Relaxed surfaces of SrNd2Os3Si9 (Fmm2)

Miller indices refer to the conventional cell with roughly a = 18.1 Å, b = 6.0 Å, c = 10.0 Å. A slab's termination, or an adsorbate's site, needn't be the most stable one. Unless it was free, the lattice is the bulk crystal's, which may come from another functional.

A (310) slab (10 Nd, 15 Os, 45 Si and 5 Sr atoms), relaxed in r2SCAN:
75
Lattice="9.9517 0 0 0 12.7912 0 0 0 24.1609" pbc="T T F"
Sr 5.133 2.153 7.634
Si 2.528 4.298 7.848
Si 2.604 8.515 7.828
Si 2.581 12.751 7.834
Os 1.572 2.132 7.872
Si 9.14 2.185 7.897
Si 7.712 4.327 7.865
Os 1.524 6.422 7.883
Si 9.104 6.406 7.887
Si 7.648 8.515 7.859
Os 1.54 10.617 7.873
Si 9.102 10.613 7.896
Si 7.712 12.738 7.863
Nd 5.018 6.403 8.027
Nd 5.013 10.636 8.048
Os 6.535 0.009 9.917
Si 4.167 0.064 9.915
Si 4.152 4.243 9.94
Os 6.51 4.272 9.948
Si 2.565 6.409 9.934
Si 2.574 10.58 9.932
Sr 0.115 0.004 9.975
Si 2.57 2.213 9.956
Si 7.594 2.153 10.008
Nd 9.947 4.274 10.003
Si 7.588 6.388 10.028
Nd -0.001 8.519 9.99
Si 4.158 8.499 9.988
Os 6.518 8.511 9.975
Si 7.617 10.644 9.986
Nd 4.94 2.148 12.046
Si 2.587 8.509 12.004
Si 7.566 0.063 12.061
Si 9.157 2.137 12.072
Os 1.549 2.158 12.102
Si 2.6 4.267 12.08
Si 7.533 4.267 12.08
Os 1.549 6.375 12.059
Nd 4.94 6.385 12.115
Si 9.157 6.396 12.089
Si 7.566 8.47 12.1
Os 1.57 10.662 12.08
Sr 5.017 10.662 12.08
Si 9.172 10.662 12.08
Si 2.587 0.024 12.157
Si 7.588 2.145 14.133
Nd -0.001 0.014 14.171
Si 4.158 0.034 14.173
Os 6.518 0.022 14.186
Si 2.565 2.124 14.226
Si 4.152 4.29 14.221
Os 6.51 4.261 14.213
Nd 9.947 4.259 14.158
Si 2.57 6.32 14.204
Si 7.594 6.38 14.153
Sr 0.115 8.529 14.186
Si 4.167 8.47 14.246
Os 6.535 8.524 14.244
Si 2.574 10.745 14.229
Si 7.617 10.68 14.175
Nd 5.018 2.13 16.134
Nd 5.013 10.688 16.113
Si 2.604 0.018 16.333
Si 7.648 0.018 16.302
Os 1.524 2.111 16.278
Si 9.104 2.127 16.274
Si 2.528 4.235 16.313
Si 7.712 4.206 16.296
Si 9.14 6.348 16.264
Os 1.572 6.401 16.289
Si 2.581 8.573 16.327
Si 7.712 8.586 16.298
Os 1.54 10.707 16.288
Si 9.102 10.711 16.265
Sr 5.133 6.38 16.527

A (100) slab (4 Nd, 6 Os, 18 Si and 2 Sr atoms), relaxed in r2SCAN with the first 15 atoms held:
30
Lattice="5.8169 0 0 -2.6958 5.1546 0 0 0 32.0604" pbc="T T F"
Si 2.239 2.167 12.231
Os 0.236 3.379 12.212
Nd -2.682 5.146 12.237
Si 2.821 0.085 13.689
Si 4.353 2.615 13.689
Os 4.469 0.816 15.25
Sr 1.493 2.618 15.25
Si -2.039 4.757 15.25
Si 2.821 0.085 16.811
Si 4.353 2.615 16.811
Si 2.239 2.167 18.269
Os 0.236 3.379 18.288
Nd -2.682 5.146 18.263
Si 2.813 0.058 19.775
Si 4.374 2.635 19.775
Si -1.247 2.894 8.082
Si -0.021 4.918 8.082
Os 4.424 0.843 9.176
Si -2.128 4.811 9.176
Nd 1.587 2.561 9.275
Si 2.819 0.08 10.772
Si 4.357 2.619 10.772
Nd 1.556 2.58 21.22
Os 4.515 0.788 21.256
Si -2.004 4.735 21.29
Si 2.88 0.065 22.818
Si 4.399 2.573 22.818
Si 2.253 2.158 24.132
Os 0.295 3.344 24.155
Sr 5.815 0.001 24.389

A (111) slab (6 Nd, 9 Os, 27 Si and 3 Sr atoms), relaxed in r2SCAN with the first 19 atoms held:
45
Lattice="5.8169 0 0 -1.5606 9.4104 0 0 0 30.0001" pbc="T T F"
Si 0.882 4.983 12.325
Si 4.585 6.508 12.293
Sr 1.629 8.01 12.717
Os 4.446 1.73 12.818
Si 0.329 0.1 13.148
Si 0.308 2.956 13.941
Si 2.443 1.38 13.979
Nd 3.107 4.393 14.419
Os 4.469 7.516 14.451
Si 0.3 5.815 14.726
Si 2.464 7.184 15.618
Si 0.3 8.818 15.581
Nd 4.668 0.778 16.069
Os 0.19 3.885 16.111
Si 1.868 2.251 16.42
Si 4.003 3.571 17.283
Si 1.889 5.096 17.251
Sr -1.067 6.598 17.675
Os 1.75 0.318 17.775
Sr 0.076 0.032 7.742
Os 1.345 3.123 7.947
Si 2.946 1.507 8.324
Si 5.1 2.821 8.893
Si 3.017 4.185 9.08
Os 1.332 8.911 9.489
Nd 0.144 5.754 9.576
Si 2.996 7.313 9.869
Si 4.535 0.788 10.626
Si -0.672 8.586 10.625
Nd 1.511 2.16 11.098
Os 2.888 5.304 11.126
Si 4.569 3.659 11.459
Si 1.884 8.072 18.09
Si 3.402 1.6 18.862
Si 3.99 9.381 18.903
Nd 0.41 2.983 19.188
Os 1.784 6.11 19.464
Si 3.409 4.399 19.76
Si 3.39 7.544 20.503
Si -0.184 5.641 20.657
Nd 0.393 8.796 20.886
Os 3.257 2.404 21.054
Si 4.939 0.724 21.209
Si 1.138 2.199 22.02
Si 5.029 3.655 22.005

A (311) slab (6 Nd, 9 Os, 27 Si and 3 Sr atoms), relaxed in r2SCAN with the first 15 atoms held:
45
Lattice="5.8169 0 0 1.1352 11.9036 0 0 0 26.2981" pbc="T T F"
Nd 1.546 0.611 11.715
Nd 5.803 4.585 11.719
Sr 4.324 8.582 11.679
Si 4.564 1.804 12.646
Si 2.996 5.75 12.591
Si 1.464 9.767 12.696
Os 2.885 3.419 13.046
Os 1.348 7.412 13.049
Os 5.581 11.387 13.074
Si 0.882 2.645 13.981
Si 5.16 6.623 13.972
Si 3.578 10.584 13.984
Si 0.308 0.13 14.606
Si 4.585 4.045 14.587
Si 2.996 8.124 14.619
Sr 0.115 0.04 7.783
Nd 4.307 4.018 8.109
Nd 2.729 7.935 8.105
Si 1.393 5.127 8.608
Si 5.595 9.053 8.563
Si 2.984 1.202 8.83
Os 1.318 2.845 9.143
Os 5.583 6.758 9.105
Os 4.055 10.751 9.12
Si 5.184 2.01 10.102
Si 3.624 6.013 10.135
Si 2.066 10.034 10.095
Si 2.965 3.465 10.702
Si 1.433 7.361 10.687
Si 5.676 11.47 10.697
Nd 3.106 1.228 15.532
Sr 1.629 5.233 15.546
Nd 5.802 9.172 15.53
Si 0.282 2.395 16.516
Si 2.958 10.354 16.527
Si 4.555 6.395 16.564
Os 0.126 0.06 16.964
Os 4.407 4.02 16.96
Os 2.831 8.021 16.985
Si 2.376 3.185 17.901
Si 0.783 7.24 17.924
Si 5.045 11.164 17.903
Si 1.884 0.731 18.376
Si 6.114 4.728 18.386
Si 4.587 8.699 18.386

A (011) slab (8 Nd, 12 Os, 36 Si and 4 Sr atoms), relaxed in r2SCAN with the first 30 atoms held:
60
Lattice="5.8169 0 0 0 18.1013 0 0 0 24.4789" pbc="T T F"
Os 1.348 9.051 10.337
Os 1.325 3.038 10.351
Os 1.325 15.063 10.351
Sr 0.068 0 11.113
Si 3.025 1.561 11.116
Si 3.004 4.525 11.096
Si 2.996 7.49 11.068
Si 2.996 10.612 11.068
Si 3.004 13.576 11.096
Si 3.025 16.54 11.116
Nd 5.803 6.037 11.162
Nd 5.803 12.064 11.162
Si 5.139 3.019 11.564
Si 5.16 9.051 11.551
Si 5.139 15.082 11.564
Os 2.909 0 12.915
Os 2.885 6.013 12.929
Os 2.885 12.089 12.929
Si 4.557 1.561 13.646
Si 4.557 16.54 13.646
Nd 1.546 3.013 13.74
Si 4.564 4.525 13.673
Si 4.585 7.49 13.693
Sr 1.629 9.051 13.69
Si 4.585 10.612 13.693
Si 4.564 13.576 13.673
Nd 1.546 15.088 13.74
Si 0.904 0 14.129
Si 0.882 6.031 14.142
Si 0.882 12.07 14.142
Os 5.696 0 7.825
Os 5.666 5.982 7.879
Os 5.666 12.119 7.879
Sr 4.415 9.051 8.429
Si 3.593 0 8.732
Si 1.491 1.395 8.677
Nd 4.408 3.011 8.723
Si 1.508 4.649 8.688
Si 1.484 7.355 8.725
Si 1.484 10.746 8.725
Si 1.508 13.452 8.688
Nd 4.408 15.091 8.723
Si 1.491 16.706 8.677
Si 3.599 6.009 8.856
Si 3.599 12.092 8.856
Os 4.419 3.078 15.55
Os 4.465 9.051 15.563
Os 4.419 15.023 15.55
Si 0.358 1.597 16.168
Si 0.308 4.643 16.174
Nd 3.118 6.052 16.176
Si 0.317 7.429 16.167
Si 0.317 10.673 16.167
Nd 3.118 12.049 16.176
Si 0.308 13.458 16.174
Si 0.358 16.504 16.168
Sr 3.202 0 16.412
Si 2.334 3.081 16.631
Si 2.334 15.02 16.631
Si 2.405 9.051 16.651

A (301) slab (8 Nd, 12 Os, 36 Si and 4 Sr atoms), relaxed in r2SCAN with the first 30 atoms held:
60
Lattice="6.0259 0 0 0 17.457 0 0 0 24.4934" pbc="T T F"
Os 3.013 0.91 10.344
Os 3.013 12.514 10.34
Os 3.013 6.717 10.376
Si 1.534 2.601 11.144
Si 4.492 2.601 11.144
Si 1.506 8.386 11.103
Si 4.519 8.386 11.103
Si 1.479 14.185 11.054
Si 4.547 14.185 11.054
Sr 0 17.087 11.12
Nd 0 5.365 11.166
Nd 0 11.188 11.173
Si 3.013 4.705 11.574
Si 3.013 10.521 11.57
Si 3.013 16.363 11.559
Os 0 8.259 12.92
Os 0 14.112 12.923
Os 0 2.462 12.956
Si 1.534 9.93 13.634
Si 4.492 9.93 13.634
Nd 3.013 1.111 13.746
Si 1.506 4.131 13.683
Si 4.519 4.131 13.683
Sr 3.013 12.833 13.699
Si 1.479 15.803 13.724
Si 4.547 15.803 13.724
Nd 3.013 6.933 13.752
Si 0 6.266 14.15
Si 0 12.108 14.139
Si 0 0.45 14.154
Os 0 16.87 7.826
Os 0 5.229 7.895
Os 0 11.045 7.882
Sr 3.013 4.003 8.436
Si 1.376 1.035 8.671
Si 4.65 1.035 8.671
Si 1.348 6.879 8.743
Si 4.677 6.879 8.743
Nd 3.013 9.759 8.722
Si 1.37 12.685 8.689
Si 4.656 12.685 8.689
Nd 3.013 15.598 8.731
Si 0 8.966 8.812
Si 0 14.804 8.816
Si 0 3.146 8.863
Os 3.013 9.836 15.534
Os 3.013 3.964 15.554
Os 3.013 15.663 15.595
Si 1.471 5.69 16.137
Si 4.555 5.69 16.137
Nd 0 2.687 16.19
Si 1.518 11.586 16.191
Si 4.508 11.586 16.191
Nd 0 14.319 16.18
Si 1.44 17.367 16.212
Si 4.586 17.367 16.212
Sr 0 8.598 16.431
Si 3.013 7.736 16.606
Si 3.013 13.581 16.649
Si 3.013 1.898 16.662

A (313) slab (8 Nd, 12 Os, 36 Si and 4 Sr atoms), relaxed in r2SCAN with the first 24 atoms held:
60
Lattice="10.3179 0 0 2.3996 10.0456 0 0 0 26.0918" pbc="T T F"
Sr 0.038 0.03 11.099
Nd 7.67 3.339 11.173
Os 8.425 6.636 11.239
Nd 5.031 6.694 11.176
Os 5.799 10.014 11.227
Os 11.065 3.326 11.257
Si 5.192 1.457 11.733
Si 2.573 4.75 11.728
Si 10.28 8.048 11.711
Si 5.213 4.119 13.037
Si 2.553 7.429 12.996
Si 7.88 0.815 13.066
Si 9.936 2.419 13.097
Si 7.296 5.763 13.095
Si 4.669 9.123 13.077
Sr 7.717 8.815 13.717
Nd 2.631 2.078 13.791
Nd 10.31 5.433 13.794
Os 11.078 8.753 13.845
Os 6.026 2.065 13.876
Os 3.386 5.375 13.857
Si 7.852 3.489 14.347
Si 5.241 6.787 14.33
Si 0.153 0.196 14.351
Si 9.709 4.937 7.809
Si 4.694 6.362 7.829
Si 12.304 9.762 7.801
Si 7.8 3.437 7.934
Sr 5.196 1.388 8.344
Os 8.452 1.241 8.643
Os 3.203 7.954 8.569
Os 5.825 4.595 8.654
Nd 2.326 4.676 8.706
Nd 10.134 7.862 8.694
Si 10.011 2.886 9.18
Si 7.77 5.73 9.169
Si 4.875 9.216 9.321
Si 10.165 5.306 10.35
Si 7.271 0.339 10.431
Si 4.676 3.673 10.441
Si 2.066 7.059 10.422
Si 7.742 8.796 10.593
Si 2.723 2.183 10.661
Si 7.901 6.208 15.473
Si 10.463 2.859 15.647
Si 4.796 1.112 15.677
Si 2.14 4.47 15.671
Si 9.944 7.809 15.692
Si 5.216 9.58 15.672
Nd 5.066 4.03 16.217
Nd 7.814 0.885 16.298
Os 0.975 0.808 16.423
Os 8.641 4.197 16.495
Os 6.165 7.44 16.458
Sr 2.751 7.525 16.548
Si 10.556 5.58 16.832
Si 2.781 2.221 16.941
Si 7.859 8.993 16.889
Si 7.003 5.678 17.742
Si 7.3 3.423 18.265
